Relaxed crystal structures

Ag2PbGeSe4 (I222), relaxed in r2SCAN+rVV10:
{"group": "I222", "cell": {"a": 7.122, "b": 7.277, "c": 7.656}, "sites": [["Ag", "4i", 0, 0, 0.3076], ["Pb", "2b", 0.5, 0, 0], ["Ge", "2d", 0, 0.5, 0], ["Se", "8k", 0.1923, 0.3094, 0.8254]]}

Ag2BiSbSe4 (R-3m), relaxed in r2SCAN+rVV10:
{"group": "R-3m", "cell": {"a": 4.117, "c": 39.082}, "sites": [["Bi", "3a", 0, 0, 0], ["Sb", "3b", 0, 0, 0.5], ["Ag", "6c", 0, 0, 0.2487], ["Se", "6c", 0, 0, 0.1245], ["Se", "6c", 0, 0, 0.3779]]}

LuYAg2Se4 (R-3m), relaxed in r2SCAN+rVV10:
{"group": "R-3m", "cell": {"a": 4.09, "c": 38.65}, "sites": [["Lu", "3a", 0, 0, 0], ["Y", "3b", 0, 0, 0.5], ["Ag", "6c", 0, 0, 0.2505], ["Se", "6c", 0, 0, 0.1251], ["Se", "6c", 0, 0, 0.3732]]}

Ag2HgGeSe4 (Pmn21), relaxed in r2SCAN+rVV10:
{"group": "Pmn2_1", "cell": {"a": 8.154, "b": 7.329, "c": 6.963}, "sites": [["Ag", "4b", 0.2601, 0.316, 0.99], ["Hg", "2a", 0, 0.8582, 0.9523], ["Ge", "2a", 0, 0.1735, 0.4655], ["Se", "4b", 0.2336, 0.3414, 0.3597], ["Se", "2a", 0, 0.1889, 0.8068], ["Se", "2a", 0, 0.8741, 0.3426]]}

YAg2BiSe4 (C2/m), relaxed in r2SCAN+rVV10:
{"group": "C2/m", "cell": {"a": 13.107, "b": 4.138, "c": 7.214, "beta": 100.15}, "sites": [["Y", "2a", 0, 0, 0], ["Bi", "2d", 0, 0.5, 0.5], ["Ag", "4i", 0.2482, 0, 0.7523], ["Se", "4i", 0.1292, 0, 0.3683], ["Se", "4i", 0.6256, 0, 0.8781]]}

YAg2BiSe4 (P3m1), relaxed in r2SCAN+rVV10:
{"group": "P3m1", "cell": {"a": 4.194, "c": 13.971}, "sites": [["Y", "1a", 0, 0, 0], ["Bi", "1a", 0, 0, 0.4981], ["Ag", "1c", "2/3", "1/3", 0.2025], ["Ag", "1c", "2/3", "1/3", 0.7127], ["Se", "1b", "1/3", "2/3", 0.1185], ["Se", "1c", "2/3", "1/3", 0.3871], ["Se", "1b", "1/3", "2/3", 0.6267], ["Se", "1c", "2/3", "1/3", 0.8973]]}
